Relaxed surfaces of HfMg2Te4 (Cmmm)

Miller indices refer to the conventional cell with roughly a = 8.3 Å, b = 11.8 Å, c = 4.1 Å. A slab's termination, or an adsorbate's site, needn't be the most stable one. Unless it was free, the lattice is the bulk crystal's, which may come from another functional.

A (010) slab (4 Hf, 8 Mg and 16 Te atoms), relaxed in r2SCAN+rVV10:
28
Lattice="4.0964 0 0 0 16.7798 0 0 0 26.8263" pbc="T T F"
Te 2.048 1.947 7.567
Te 2.048 14.833 7.567
Hf 0 0 8.123
Te 0 8.39 9.698
Mg 2.048 2.246 10.429
Mg 2.048 14.534 10.429
Te 0 4.374 10.497
Te 0 12.406 10.497
Mg 2.048 6.599 10.563
Mg 2.048 10.181 10.563
Te 0 0 10.857
Te 2.048 2.335 13.413
Hf 0 4.375 13.413
Te 2.048 6.451 13.413
Te 2.048 10.329 13.413
Hf 0 12.405 13.413
Te 2.048 14.444 13.413
Te 0 0 15.97
Te 0 4.374 16.329
Mg 2.048 6.599 16.263
Mg 2.048 10.181 16.263
Te 0 12.406 16.329
Mg 2.048 2.246 16.397
Mg 2.048 14.534 16.397
Te 0 8.39 17.128
Hf 0 0 18.704
Te 2.048 1.947 19.259
Te 2.048 14.833 19.259

A (010) slab with CO added as an adsorbate (1 C, 8 Hf, 16 Mg, 1 O and 32 Te atoms), relaxed in r2SCAN+rVV10 with the first 34 atoms held:
58
Lattice="8.1927 0 0 0 16.7798 0 0 0 26.8263" pbc="T T F"
Te 2.048 1.947 6.317
Te 6.145 1.947 6.317
Te 2.048 14.833 6.317
Te 6.145 14.833 6.317
Hf 0 0 6.873
Hf 4.096 0 6.873
Te 0 8.39 8.448
Te 4.096 8.39 8.448
Mg 2.048 2.246 9.179
Mg 6.145 2.246 9.179
Te 0 4.374 9.247
Te 4.096 4.374 9.247
Te 0 12.406 9.247
Te 4.096 12.406 9.247
Mg 2.048 14.534 9.179
Mg 6.145 14.534 9.179
Mg 2.048 6.599 9.313
Mg 6.145 6.599 9.313
Mg 2.048 10.181 9.313
Mg 6.145 10.181 9.313
Te 0 0 9.607
Te 4.096 0 9.607
Te 2.048 2.335 12.163
Te 6.145 2.335 12.163
Hf 0 4.375 12.163
Hf 4.096 4.375 12.163
Te 2.048 6.451 12.163
Te 6.145 6.451 12.163
Te 2.048 10.329 12.163
Te 6.145 10.329 12.163
Hf 0 12.405 12.163
Hf 4.096 12.405 12.163
Te 2.048 14.444 12.163
Te 6.145 14.444 12.163
Te 4.093 -0.001 14.697
Te 8.19 0 14.67
Mg 2.048 6.603 15.013
Mg 6.134 6.603 15.013
Mg 2.049 10.176 15.013
Mg 6.133 10.176 15.013
Mg 2.019 2.227 15.126
Mg 6.165 2.225 15.127
Te 4.093 4.358 15.073
Te 8.189 4.373 15.075
Te 4.093 12.421 15.073
Te 8.189 12.406 15.075
Mg 2.018 14.554 15.127
Mg 6.165 14.555 15.128
Te 4.092 8.389 15.902
Te 8.188 8.39 15.883
Hf 4.086 0 17.423
Hf 8.179 16.777 17.474
Te 2.066 1.952 18.002
Te 6.115 1.953 18.004
Te 2.066 14.827 18.005
Te 6.116 14.827 18.007
C 0.015 -0.001 19.762
O 0.028 0 20.896

A (010) slab with CO added as an adsorbate (1 C, 8 Hf, 16 Mg, 1 O and 32 Te atoms), relaxed in r2SCAN+rVV10 with the first 34 atoms held:
58
Lattice="8.1927 0 0 0 16.7798 0 0 0 26.8263" pbc="T T F"
Te 2.048 1.947 6.317
Te 6.145 1.947 6.317
Te 2.048 14.833 6.317
Te 6.145 14.833 6.317
Hf 0 0 6.873
Hf 4.096 0 6.873
Te 0 8.39 8.448
Te 4.096 8.39 8.448
Mg 2.048 2.246 9.179
Mg 6.145 2.246 9.179
Te 0 4.374 9.247
Te 4.096 4.374 9.247
Te 0 12.406 9.247
Te 4.096 12.406 9.247
Mg 2.048 14.534 9.179
Mg 6.145 14.534 9.179
Mg 2.048 6.599 9.313
Mg 6.145 6.599 9.313
Mg 2.048 10.181 9.313
Mg 6.145 10.181 9.313
Te 0 0 9.607
Te 4.096 0 9.607
Te 2.048 2.335 12.163
Te 6.145 2.335 12.163
Hf 0 4.375 12.163
Hf 4.096 4.375 12.163
Te 2.048 6.451 12.163
Te 6.145 6.451 12.163
Te 2.048 10.329 12.163
Te 6.145 10.329 12.163
Hf 0 12.405 12.163
Hf 4.096 12.405 12.163
Te 2.048 14.444 12.163
Te 6.145 14.444 12.163
Te 4.092 -0.001 14.697
Te 8.191 -0.001 14.697
Mg 6.136 6.613 15.002
Mg 2.041 10.167 15.003
Mg 6.137 10.221 15.013
Mg 6.142 2.23 15.137
Mg 2.044 2.259 15.132
Te 4.117 4.351 15.066
Te 8.163 4.352 15.066
Mg 2.043 6.566 15.111
Te 0.003 12.417 15.073
Te 4.083 12.417 15.073
Mg 2.044 14.539 15.14
Mg 6.141 14.53 15.134
Te 4.113 8.422 15.868
Te 8.162 8.421 15.864
C 2.041 6.118 17.344
Hf 4.093 0 17.426
Hf 8.186 0.001 17.426
Te 2.043 1.944 17.992
Te 6.139 1.938 18.006
Te 2.043 14.846 18.005
Te 6.139 14.838 17.994
O 2.038 5.939 18.457
